Relaxed structures: Fm-3m Ir(111) on P42/nmc ZrO2(101)

7 cells of Ir(111) on 2 of ZrO2(101), with [12-3] along [010]; the film is strained by +1.8% and +0.3% in the plane and −0.4% along its normal. The learned potential PET-MAD placed the film on the substrate, for up to three pairs of terminations. DFT then relaxed up to 6 Å on each side of the interface, with the rest of the substrate held and the rest of the film rigid, and the same atoms of each slab alone.

The strained slab of Fm-3m Ir(111) alone (Ir42), relaxed in r2SCAN+rVV10:
42
Lattice="-7.1917 0 0 -3.5958 -6.3232 0 0 0 24" pbc="T T F"
Ir -6.411 -6.268 6.556
Ir -8.98 -5.364 6.556
Ir -4.357 -4.461 6.556
Ir -6.925 -3.558 6.556
Ir -2.302 -2.654 6.556
Ir -4.87 -1.751 6.556
Ir -7.439 -0.848 6.556
Ir -3.338 -5.671 8.706
Ir -5.907 -4.768 8.706
Ir -8.475 -3.865 8.706
Ir -3.852 -2.961 8.706
Ir -6.42 -2.058 8.706
Ir -1.797 -1.155 8.706
Ir -4.365 -0.251 8.706
Ir -4.883 -5.979 10.898
Ir -7.451 -5.076 10.898
Ir -2.828 -4.172 10.898
Ir -5.397 -3.269 10.898
Ir -7.965 -2.366 10.898
Ir -3.342 -1.462 10.898
Ir -5.91 -0.559 10.898
Ir -6.43 -6.276 13.114
Ir -8.998 -5.373 13.114
Ir -4.375 -4.469 13.114
Ir -6.943 -3.566 13.114
Ir -2.32 -2.663 13.114
Ir -4.889 -1.759 13.114
Ir -7.457 -0.856 13.114
Ir -3.352 -5.676 15.305
Ir -5.92 -4.772 15.305
Ir -8.489 -3.869 15.305
Ir -3.866 -2.966 15.305
Ir -6.434 -2.062 15.305
Ir -1.811 -1.159 15.305
Ir -4.379 -0.256 15.305
Ir -4.898 -5.979 17.45
Ir -7.466 -5.076 17.45
Ir -2.843 -4.172 17.45
Ir -5.412 -3.269 17.45
Ir -7.98 -2.366 17.45
Ir -3.357 -1.462 17.45
Ir -5.925 -0.559 17.45
